Relaxed structures: F-43m NdPdBi(110) on Fd-3m Si(100)

4 cells of NdPdBi(110) on 9 of Si(100), with [1-11] along [011]; the film is strained by +3.8% and −2.1% in the plane and −0.5% along its normal. The learned potential PET-MAD placed the film on the substrate, for up to three pairs of terminations. DFT then relaxed up to 6 Å on each side of the interface, with the rest of the substrate held and the rest of the film rigid, and the same atoms of each slab alone.

The interface (40 Bi, 18 H, 40 Nd, 40 Pd and 153 Si atoms), relaxed in r2SCAN+rVV10:
291
Lattice="-11.5209 0 0 -3.8403 -11.5209 0 0 0 60.48" pbc="T T F"
H -13.438 -9.861 6.811
H -9.598 -9.861 6.811
H -5.758 -9.861 6.811
H -13.438 -6.021 6.811
H -9.598 -6.021 6.811
H -5.758 -6.021 6.811
H -9.598 -2.181 6.811
H -5.758 -2.181 6.811
H -1.918 -2.181 6.811
H -13.447 -7.83 7.961
H -9.606 -7.83 7.961
H -5.766 -7.83 7.961
H -9.606 -3.99 7.961
H -5.766 -3.99 7.961
H -1.926 -3.99 7.961
H -9.606 -0.15 7.961
H -5.766 -0.15 7.961
H -1.926 -0.15 7.961
Si -13.441 -9.298 8.184
Si -9.601 -9.298 8.184
Si -5.761 -9.298 8.184
Si -9.601 -5.457 8.184
Si -5.761 -5.457 8.184
Si -1.921 -5.457 8.184
Si -9.601 -1.617 8.184
Si -5.761 -1.617 8.184
Si -1.921 -1.617 8.184
Si -11.522 -9.625 9.476
Si -7.682 -9.625 9.476
Si -3.842 -9.625 9.476
Si -11.522 -5.785 9.476
Si -7.682 -5.785 9.476
Si -3.842 -5.785 9.476
Si -11.522 -1.945 9.476
Si -7.682 -1.945 9.476
Si -3.842 -1.945 9.476
Si -11.521 -7.703 10.832
Si -7.68 -7.703 10.832
Si -3.84 -7.703 10.832
Si -11.521 -3.863 10.832
Si -7.68 -3.863 10.832
Si -3.84 -3.863 10.832
Si -11.521 -0.022 10.832
Si -7.68 -0.022 10.832
Si -3.84 -0.022 10.832
Si -13.441 -11.519 12.188
Si -9.601 -11.519 12.188
Si -5.761 -11.519 12.188
Si -13.441 -7.679 12.188
Si -9.601 -7.679 12.188
Si -5.761 -7.679 12.188
Si -9.601 -3.838 12.188
Si -5.761 -3.838 12.188
Si -1.921 -3.838 12.188
Si -13.441 -9.601 13.543
Si -9.601 -9.601 13.543
Si -5.76 -9.601 13.543
Si -9.601 -5.76 13.543
Si -5.76 -5.76 13.543
Si -1.92 -5.76 13.543
Si -9.601 -1.92 13.543
Si -5.76 -1.92 13.543
Si -1.92 -1.92 13.543
Si -11.521 -9.601 14.901
Si -7.681 -9.601 14.901
Si -3.84 -9.601 14.901
Si -11.521 -5.76 14.901
Si -7.681 -5.76 14.901
Si -3.84 -5.76 14.901
Si -11.521 -1.92 14.901
Si -7.681 -1.92 14.901
Si -3.84 -1.92 14.901
Si -11.521 -7.681 16.258
Si -7.681 -7.681 16.258
Si -3.84 -7.681 16.258
Si -11.521 -3.84 16.258
Si -7.681 -3.84 16.258
Si -3.84 -3.84 16.258
Si -7.681 0 16.258
Si -3.84 0 16.258
Si 0 0 16.258
Si -13.441 -7.681 17.616
Si -9.601 -7.681 17.616
Si -5.76 -7.681 17.616
Si -9.601 -3.84 17.616
Si -5.76 -3.84 17.616
Si -1.92 -3.84 17.616
Si -9.601 0 17.616
Si -5.76 0 17.616
Si -1.92 0 17.616
Si -13.441 -9.601 18.974
Si -9.601 -9.601 18.974
Si -5.76 -9.601 18.974
Si -9.601 -5.76 18.974
Si -5.76 -5.76 18.974
Si -1.92 -5.76 18.974
Si -9.601 -1.92 18.974
Si -5.76 -1.92 18.974
Si -1.92 -1.92 18.974
Si -11.521 -9.601 20.331
Si -7.681 -9.601 20.331
Si -3.84 -9.601 20.331
Si -11.521 -5.76 20.331
Si -7.681 -5.76 20.331
Si -3.84 -5.76 20.331
Si -11.521 -1.92 20.331
Si -7.681 -1.92 20.331
Si -3.84 -1.92 20.331
Si -11.521 -7.681 21.689
Si -7.681 -7.681 21.689
Si -3.84 -7.681 21.689
Si -11.521 -3.84 21.689
Si -7.681 -3.84 21.689
Si -3.84 -3.84 21.689
Si -7.681 0 21.689
Si -3.84 0 21.689
Si 0 0 21.689
Si -13.441 -7.681 23.047
Si -9.601 -7.681 23.047
Si -5.76 -7.681 23.047
Si -9.601 -3.84 23.047
Si -5.76 -3.84 23.047
Si -1.92 -3.84 23.047
Si -9.601 0 23.047
Si -5.76 0 23.047
Si -1.92 0 23.047
Si -13.441 -9.601 24.405
Si -9.601 -9.601 24.405
Si -5.76 -9.601 24.405
Si -9.601 -5.76 24.405
Si -5.76 -5.76 24.405
Si -1.92 -5.76 24.405
Si -9.601 -1.92 24.405
Si -5.76 -1.92 24.405
Si -1.92 -1.92 24.405
Si -7.677 -9.614 25.724
Si -11.553 -5.755 25.747
Si -3.844 -5.794 25.747
Si -7.672 -1.905 25.693
Si -11.511 -9.597 25.8
Si -3.854 -9.628 25.801
Si -7.674 -5.75 25.776
Si -11.521 -1.91 25.799
Si -3.849 -1.897 25.806
Si -7.719 -7.723 27.069
Si -3.889 -7.693 27.141
Si -11.54 -7.633 27.146
Si -11.56 -3.862 27.116
Si -3.905 -3.888 27.092
Si -7.675 -3.761 27.064
Si -7.616 -0.06 27.099
Si -7.65 -11.453 27.171
Si -11.504 -0.013 27.226
Si -9.599 -3.92 28.4
Si -2.003 -3.929 28.446
Si -9.568 -11.496 28.54
Si -13.5 -7.721 28.538
Si -5.84 -7.687 28.466
Si -9.592 -7.593 28.475
Si -5.802 -3.731 28.502
Si -9.494 -0.115 28.489
Si -5.769 -11.431 28.616
Si -6.471 -5.692 29.631
Si -12.693 -9.706 29.708
Si -10.286 -9.476 29.708
Si -2.573 -1.98 29.671
Si -8.883 -5.723 29.784
Si -9.389 -2.089 29.787
Si -13.403 -5.812 29.865
Si -5.015 -1.885 29.863
Si -5.553 -9.467 29.956
Pd -6.176 -0.05 31.01
Nd -7.099 -2.954 31.744
Nd -3.196 -8.46 31.779
Nd -7.169 -11.405 31.876
Nd -10.918 -5.498 31.883
Pd -10.103 -2.526 32.003
Bi -12.806 -11.293 32.077
Bi -9.057 -8.598 32.061
Pd -6.214 -8.61 32.087
Bi -5.259 -5.825 32.081
Pd -2.439 -5.582 32.084
Bi -1.429 -2.761 32.066
Pd -13.89 -9.863 34.326
Nd -10.918 -9.947 34.32
Pd -6.321 -4.206 34.347
Bi -9.182 -4.087 34.323
Bi -5.359 -1.308 34.323
Pd -2.436 -1.239 34.347
Bi -5.283 -9.907 34.373
Bi -13.008 -7.014 34.353
Pd -10.151 -6.997 34.358
Nd -7.251 -7.035 34.401
Nd -3.418 -4.081 34.414
Nd -11.057 -1.158 34.371
Bi -13.003 -11.343 36.741
Pd -10.111 -11.346 36.743
Nd -7.204 -11.323 36.741
Bi -9.163 -8.463 36.741
Pd -6.27 -8.466 36.743
Nd -3.364 -8.442 36.741
Nd -11.045 -5.562 36.741
Bi -5.323 -5.582 36.741
Pd -2.43 -5.585 36.743
Pd -10.111 -2.705 36.743
Nd -7.204 -2.682 36.741
Bi -1.482 -2.702 36.741
Pd -13.951 -9.906 39.135
Nd -11.045 -9.882 39.133
Bi -5.323 -9.903 39.132
Bi -13.003 -7.023 39.132
Pd -10.111 -7.026 39.135
Nd -7.204 -7.002 39.133
Bi -9.163 -4.142 39.132
Pd -6.27 -4.145 39.135
Nd -3.364 -4.122 39.133
Bi -5.323 -1.262 39.132
Pd -2.43 -1.265 39.135
Nd -11.045 -1.242 39.133
Bi -13.003 -11.343 41.523
Pd -10.111 -11.346 41.526
Nd -7.204 -11.323 41.524
Bi -9.163 -8.463 41.523
Pd -6.27 -8.466 41.526
Nd -3.364 -8.442 41.524
Nd -11.045 -5.562 41.524
Bi -5.323 -5.582 41.523
Pd -2.43 -5.585 41.526
Pd -10.111 -2.705 41.526
Nd -7.204 -2.682 41.524
Bi -1.482 -2.702 41.523
Pd -13.951 -9.906 43.917
Nd -11.045 -9.882 43.915
Bi -5.323 -9.903 43.915
Bi -13.003 -7.023 43.915
Pd -10.111 -7.026 43.917
Nd -7.204 -7.002 43.915
Bi -9.163 -4.142 43.915
Pd -6.27 -4.145 43.917
Nd -3.364 -4.122 43.915
Bi -5.323 -1.262 43.915
Pd -2.43 -1.265 43.917
Nd -11.045 -1.242 43.915
Bi -13.003 -11.343 46.306
Pd -10.111 -11.346 46.309
Nd -7.204 -11.323 46.307
Bi -9.163 -8.463 46.306
Pd -6.27 -8.466 46.309
Nd -3.364 -8.442 46.307
Nd -11.045 -5.562 46.307
Bi -5.323 -5.582 46.306
Pd -2.43 -5.585 46.309
Pd -10.111 -2.705 46.309
Nd -7.204 -2.682 46.307
Bi -1.482 -2.702 46.306
Pd -13.951 -9.906 48.7
Nd -11.045 -9.882 48.698
Bi -5.323 -9.903 48.698
Bi -13.003 -7.023 48.698
Pd -10.111 -7.026 48.7
Nd -7.204 -7.002 48.698
Bi -9.163 -4.142 48.698
Pd -6.27 -4.145 48.7
Nd -3.364 -4.122 48.698
Bi -5.323 -1.262 48.698
Pd -2.43 -1.265 48.7
Nd -11.045 -1.242 48.698
Bi -12.985 -11.37 51.116
Pd -10.114 -11.334 51.137
Bi -9.144 -8.49 51.116
Pd -6.273 -8.454 51.137
Bi -5.304 -5.609 51.116
Pd -2.433 -5.573 51.137
Pd -10.114 -2.693 51.137
Bi -1.464 -2.729 51.116
Nd -7.194 -11.32 51.167
Nd -3.354 -8.44 51.167
Nd -11.035 -5.559 51.167
Nd -7.194 -2.679 51.167
Pd -13.961 -9.889 53.332
Pd -10.121 -7.009 53.332
Pd -6.281 -4.129 53.332
Pd -2.441 -1.248 53.332
Nd -11.054 -9.873 53.529
Nd -7.213 -6.993 53.529
Nd -3.373 -4.112 53.529
Nd -11.054 -1.232 53.529
Bi -5.35 -9.901 53.617
Bi -13.031 -7.021 53.617
Bi -9.19 -4.141 53.617
Bi -5.35 -1.26 53.617

The strained slab of F-43m NdPdBi(110) alone (40 Bi, 40 Nd and 40 Pd atoms), relaxed in r2SCAN+rVV10:
120
Lattice="-11.5209 0 0 -3.8403 -11.5209 0 0 0 35.84" pbc="T T F"
Bi -13.208 -11.357 7.048
Bi -9.367 -8.477 7.048
Bi -5.527 -5.597 7.048
Bi -1.687 -2.716 7.048
Nd -7.402 -11.321 7.238
Nd -3.561 -8.441 7.238
Nd -11.242 -5.56 7.238
Nd -7.402 -2.68 7.238
Pd -10.301 -11.366 7.379
Pd -6.461 -8.486 7.379
Pd -2.621 -5.606 7.379
Pd -10.301 -2.725 7.379
Pd -14.135 -9.867 9.537
Nd -11.2 -9.884 9.531
Pd -10.295 -6.987 9.537
Nd -7.36 -7.003 9.531
Pd -6.455 -4.107 9.537
Nd -3.52 -4.123 9.531
Nd -11.2 -1.243 9.531
Pd -2.614 -1.227 9.537
Bi -5.469 -9.941 9.564
Bi -13.15 -7.061 9.564
Bi -9.31 -4.181 9.564
Bi -5.47 -1.3 9.564
Bi -13.173 -11.351 11.942
Pd -10.281 -11.354 11.944
Nd -7.374 -11.331 11.942
Bi -9.333 -8.471 11.942
Pd -6.44 -8.474 11.944
Nd -3.534 -8.451 11.942
Nd -11.215 -5.571 11.942
Bi -5.493 -5.591 11.942
Pd -2.6 -5.594 11.944
Pd -10.281 -2.714 11.944
Nd -7.374 -2.691 11.942
Bi -1.652 -2.711 11.942
Pd -14.121 -9.914 14.336
Nd -11.215 -9.891 14.334
Bi -5.493 -9.911 14.333
Bi -13.173 -7.031 14.333
Pd -10.281 -7.034 14.336
Nd -7.374 -7.011 14.334
Bi -9.333 -4.151 14.333
Pd -6.44 -4.154 14.336
Nd -3.534 -4.131 14.334
Nd -11.215 -1.25 14.334
Bi -5.493 -1.271 14.333
Pd -2.6 -1.274 14.336
Bi -13.173 -11.351 16.724
Pd -10.281 -11.354 16.727
Nd -7.374 -11.331 16.725
Bi -9.333 -8.471 16.724
Pd -6.44 -8.474 16.727
Nd -3.534 -8.451 16.725
Nd -11.215 -5.571 16.725
Bi -5.493 -5.591 16.724
Pd -2.6 -5.594 16.727
Pd -10.281 -2.714 16.727
Nd -7.374 -2.691 16.725
Bi -1.652 -2.711 16.724
Pd -14.121 -9.914 19.118
Nd -11.215 -9.891 19.116
Bi -5.493 -9.911 19.116
Bi -13.173 -7.031 19.116
Pd -10.281 -7.034 19.118
Nd -7.374 -7.011 19.116
Bi -9.333 -4.151 19.116
Pd -6.44 -4.154 19.118
Nd -3.534 -4.131 19.116
Nd -11.215 -1.25 19.116
Bi -5.493 -1.271 19.116
Pd -2.6 -1.274 19.118
Bi -13.173 -11.351 21.507
Pd -10.281 -11.354 21.51
Nd -7.374 -11.331 21.508
Bi -9.333 -8.471 21.507
Pd -6.44 -8.474 21.51
Nd -3.534 -8.451 21.508
Nd -11.215 -5.571 21.508
Bi -5.493 -5.591 21.507
Pd -2.6 -5.594 21.51
Pd -10.281 -2.714 21.51
Nd -7.374 -2.691 21.508
Bi -1.652 -2.711 21.507
Pd -14.121 -9.914 23.901
Nd -11.215 -9.891 23.899
Bi -5.493 -9.911 23.899
Bi -13.173 -7.031 23.899
Pd -10.281 -7.034 23.901
Nd -7.374 -7.011 23.899
Bi -9.333 -4.151 23.899
Pd -6.44 -4.154 23.901
Nd -3.534 -4.131 23.899
Nd -11.215 -1.25 23.899
Bi -5.493 -1.271 23.899
Pd -2.6 -1.274 23.901
Bi -13.155 -11.379 26.317
Pd -10.284 -11.342 26.338
Bi -9.314 -8.498 26.317
Pd -6.443 -8.462 26.338
Bi -5.474 -5.618 26.317
Pd -2.603 -5.582 26.338
Pd -10.284 -2.702 26.338
Bi -1.634 -2.738 26.317
Nd -7.364 -11.329 26.368
Nd -3.524 -8.448 26.368
Nd -11.205 -5.568 26.368
Nd -7.364 -2.688 26.368
Pd -14.132 -9.898 28.533
Pd -10.291 -7.018 28.533
Pd -6.451 -4.137 28.533
Pd -2.611 -1.257 28.533
Nd -11.224 -9.882 28.73
Nd -7.384 -7.001 28.73
Nd -3.543 -4.121 28.73
Nd -11.224 -1.241 28.73
Bi -5.52 -9.91 28.818
Bi -13.201 -7.029 28.818
Bi -9.36 -4.149 28.818
Bi -5.52 -1.269 28.818
